Relaxed structures: R-3m CaGa2As2(10-14) on P4mm BaTiO3(100)

2 cells of CaGa2As2(10-14) on 5 of BaTiO3(100), with [1-210] along [001]; the film is strained by +4.8% and +1.6% in the plane and −0.9% along its normal. The learned potential PET-MAD placed the film on the substrate, for up to three pairs of terminations. DFT then relaxed up to 6 Å on each side of the interface, with the rest of the substrate held and the rest of the film rigid, and the same atoms of each slab alone.

The strained slab of R-3m CaGa2As2(10-14) alone (32 As, 16 Ca and 32 Ga atoms), relaxed in r2SCAN+rVV10:
80
Lattice="0 4.0379 0 -19.8808 0 0 0 0 34.56" pbc="T T F"
As -10.024 1.967 6.747
As -0.083 1.967 6.744
As -14.65 1.97 6.824
As -4.709 1.97 6.824
Ga -18.474 3.986 6.784
Ga -8.534 3.986 6.786
Ca -12.423 3.986 6.88
Ca -2.482 3.986 6.88
Ga -16.035 3.989 7.332
Ga -6.093 3.989 7.332
Ga -10.355 1.968 9.299
Ga -0.414 1.968 9.297
As -11.846 3.987 9.748
As -1.905 3.987 9.748
Ca -14.242 1.97 9.781
Ca -4.301 1.97 9.781
As -16.602 3.993 9.86
As -6.661 3.993 9.861
Ga -18.07 1.976 10.378
Ga -8.13 1.976 10.378
Ga -12.104 3.979 12.251
Ga -2.163 3.979 12.251
As -13.6 1.967 12.73
As -3.659 1.967 12.73
Ca -15.96 3.999 12.803
Ca -6.02 3.999 12.803
As -18.322 1.994 12.877
As -8.381 1.994 12.877
Ga -19.819 4.021 13.355
Ga -9.878 4.021 13.355
Ga -13.852 1.96 15.236
Ga -3.911 1.96 15.236
As -15.347 3.986 15.715
As -5.407 3.986 15.715
Ca -17.708 1.98 15.788
Ca -7.768 1.98 15.788
As -10.129 4.013 15.862
As -0.189 4.013 15.862
Ga -11.626 2.002 16.341
Ga -1.686 2.002 16.341
Ga -15.599 3.979 18.221
Ga -5.659 3.979 18.221
As -17.095 1.967 18.701
As -7.155 1.967 18.701
As -11.877 1.994 18.848
As -1.937 1.994 18.848
Ca -19.456 3.999 18.773
Ca -9.516 3.999 18.773
Ga -13.374 4.021 19.326
Ga -3.433 4.021 19.326
Ga -17.347 1.96 21.207
Ga -7.407 1.96 21.207
As -18.843 3.986 21.686
As -8.902 3.986 21.686
Ca -11.263 1.98 21.759
Ca -1.323 1.98 21.759
As -13.625 4.013 21.833
As -3.684 4.013 21.833
Ga -15.121 2.002 22.312
Ga -5.181 2.002 22.312
Ga -19.1 4.006 24.184
Ga -9.16 4.006 24.184
As -10.64 1.987 24.688
As -0.7 1.987 24.688
As -15.386 1.99 24.81
As -5.446 1.99 24.81
Ca -13 4.011 24.763
Ca -3.059 4.011 24.763
Ga -16.878 4.007 25.28
Ga -6.938 4.007 25.28
Ga -11.174 1.997 27.225
Ga -1.234 1.997 27.225
Ca -14.785 1.999 27.69
Ca -4.845 1.999 27.69
As -12.568 4.015 27.72
As -2.627 4.015 27.72
Ga -18.657 1.995 27.829
Ga -8.717 1.995 27.829
As -17.163 4.013 27.834
As -7.222 4.013 27.834

The interface (32 As, 25 Ba, 16 Ca, 32 Ga, 75 O and 25 Ti atoms), relaxed in r2SCAN+rVV10:
205
Lattice="0 4.0379 0 -19.8808 0 0 0 0 56" pbc="T T F"
O -19.785 1.929 7.128
O -15.808 1.929 7.128
O -11.832 1.929 7.128
O -7.856 1.929 7.128
O -3.88 1.929 7.128
O -17.846 3.887 7.15
O -13.87 3.887 7.15
O -9.893 3.887 7.15
O -5.917 3.887 7.15
O -1.941 3.887 7.15
Ti -17.969 2.096 7.26
Ti -13.993 2.096 7.26
Ti -10.016 2.096 7.26
Ti -6.04 2.096 7.26
Ti -2.064 2.096 7.26
Ba -15.923 0.009 9.061
Ba -11.947 0.009 9.061
Ba -7.971 0.009 9.061
Ba -3.995 0.009 9.061
Ba -0.019 0.009 9.061
O -17.87 1.966 9.141
O -13.894 1.966 9.141
O -9.918 1.966 9.141
O -5.942 1.966 9.141
O -1.966 1.966 9.141
O -19.833 1.962 11.128
O -15.857 1.962 11.128
O -11.88 1.962 11.128
O -7.904 1.962 11.128
O -3.928 1.962 11.128
Ti -17.962 2.101 11.146
Ti -13.986 2.101 11.146
Ti -10.009 2.101 11.146
Ti -6.033 2.101 11.146
Ti -2.057 2.101 11.146
O -17.873 3.935 11.131
O -13.897 3.935 11.131
O -9.921 3.935 11.131
O -5.945 3.935 11.131
O -1.969 3.935 11.131
Ba -15.905 0.013 13.114
Ba -11.928 0.013 13.114
Ba -7.952 0.013 13.114
Ba -3.976 0.013 13.114
Ba 0 0.013 13.114
O -17.893 1.974 13.114
O -13.917 1.974 13.114
O -9.94 1.974 13.114
O -5.964 1.974 13.114
O -1.988 1.974 13.114
O -15.905 1.974 15.102
O -11.928 1.974 15.102
O -7.952 1.974 15.102
O -3.976 1.974 15.102
O 0 1.974 15.102
Ti -17.893 2.087 15.102
Ti -13.917 2.087 15.102
Ti -9.94 2.087 15.102
Ti -5.964 2.087 15.102
Ti -1.988 2.087 15.102
O -17.893 3.953 15.102
O -13.917 3.953 15.102
O -9.94 3.953 15.102
O -5.964 3.953 15.102
O -1.988 3.953 15.102
Ba -15.905 0.013 17.09
Ba -11.928 0.013 17.09
Ba -7.952 0.013 17.09
Ba -3.976 0.013 17.09
Ba 0 0.013 17.09
O -17.893 1.974 17.09
O -13.917 1.974 17.09
O -9.94 1.974 17.09
O -5.964 1.974 17.09
O -1.988 1.974 17.09
O -15.905 1.974 19.078
O -11.928 1.974 19.078
O -7.952 1.974 19.078
O -3.976 1.974 19.078
O 0 1.974 19.078
Ti -17.893 2.087 19.078
Ti -13.917 2.087 19.078
Ti -9.94 2.087 19.078
Ti -5.964 2.087 19.078
Ti -1.988 2.087 19.078
O -17.893 3.953 19.078
O -13.917 3.953 19.078
O -9.94 3.953 19.078
O -5.964 3.953 19.078
O -1.988 3.953 19.078
Ba -15.907 0.011 21.026
Ba -11.943 0.008 21.009
O -13.926 1.962 20.99
O -9.918 1.972 21.049
Ba -7.996 0.01 21.053
Ba -3.916 0.012 21.094
Ba -0.017 0.012 21.078
O -17.898 1.98 21.1
O -5.95 1.98 21.135
O -2.005 1.976 21.065
O -15.913 1.969 23.018
O -11.914 1.981 22.967
Ti -13.961 2.067 23.014
Ti -5.989 2.083 23.016
O -13.936 3.971 22.962
O -9.971 3.959 23.041
O -19.846 1.98 23.115
O -7.946 1.978 23.07
Ti -17.824 2.092 23.081
Ti -10.028 2.073 23.081
O -17.85 3.953 23.119
O -5.967 3.953 23.128
O -2.006 3.96 23.12
O -4.025 1.97 23.217
Ti -1.974 2.072 23.209
O -13.899 1.976 24.825
Ba -19.803 0.005 24.936
Ba -12.041 0.001 24.872
Ba -8.034 4.033 24.862
Ba -15.721 0.001 25.1
Ba -4.03 0.002 25.1
O -10.085 1.984 25.064
O -1.878 1.978 25.055
O -17.74 1.98 25.155
O -6.162 1.988 25.348
Ga -17.298 1.999 27.189
Ga -6.565 1.998 27.256
Ca -10.328 1.997 27.572
As -18.603 4.016 27.929
As -13.198 4.017 27.909
As -8.117 4.015 27.926
Ca -1.052 2 27.968
As -3.086 4.018 28.163
Ga -14.679 1.999 28.26
Ga -4.524 2 28.598
Ga -18.672 4.015 30.436
Ga -8.664 4.014 30.389
As -10.18 1.995 30.737
As -15.01 2.001 30.83
As -0.281 1.996 30.843
Ca -12.579 4.016 30.768
As -5 2.002 31.02
Ca -2.608 4.017 30.978
Ga -16.42 4.022 31.426
Ga -6.473 4.022 31.472
Ga -10.471 1.986 33.322
Ga -0.53 1.986 33.322
As -11.967 4.011 33.801
As -2.026 4.011 33.801
As -16.689 0.001 33.948
As -6.749 0.001 33.948
Ca -14.328 2.006 33.873
Ca -4.387 2.006 33.873
Ga -18.186 2.028 34.426
Ga -8.245 2.028 34.426
Ga -12.219 4.005 36.307
Ga -2.278 4.005 36.307
As -13.715 1.993 36.786
As -3.774 1.993 36.786
As -18.437 2.019 36.933
As -8.496 2.019 36.933
Ca -16.075 4.025 36.859
Ca -6.135 4.025 36.859
Ga -9.993 0.009 37.412
Ga -0.053 0.009 37.412
Ga -13.966 1.986 39.292
Ga -4.026 1.986 39.292
Ca -17.823 2.006 39.844
Ca -7.883 2.006 39.844
As -15.462 4.011 39.772
As -5.522 4.011 39.772
As -10.244 0.001 39.919
As -0.304 0.001 39.919
Ga -11.741 2.028 40.397
Ga -1.801 2.028 40.397
Ga -15.714 4.005 42.278
Ga -5.774 4.005 42.278
As -17.21 1.993 42.757
As -7.27 1.993 42.757
Ca -19.571 4.025 42.83
Ca -9.631 4.025 42.83
As -11.992 2.019 42.904
As -2.052 2.019 42.904
Ga -13.489 0.009 43.383
Ga -3.548 0.009 43.383
Ga -17.468 2.013 45.255
Ga -7.527 2.013 45.255
Ca -11.367 2.019 45.834
Ca -1.427 2.019 45.834
As -18.948 4.032 45.759
As -9.007 4.032 45.759
As -13.753 4.035 45.881
As -3.813 4.035 45.881
Ga -15.246 2.014 46.35
Ga -5.305 2.014 46.35
Ga -19.482 0.004 48.295
Ga -9.542 0.004 48.295
Ca -13.152 0.006 48.76
Ca -3.212 0.006 48.76
As -10.935 2.022 48.791
As -0.995 2.022 48.791
Ga -17.024 0.002 48.9
Ga -7.084 0.002 48.9
As -15.53 2.02 48.905
As -5.59 2.02 48.905
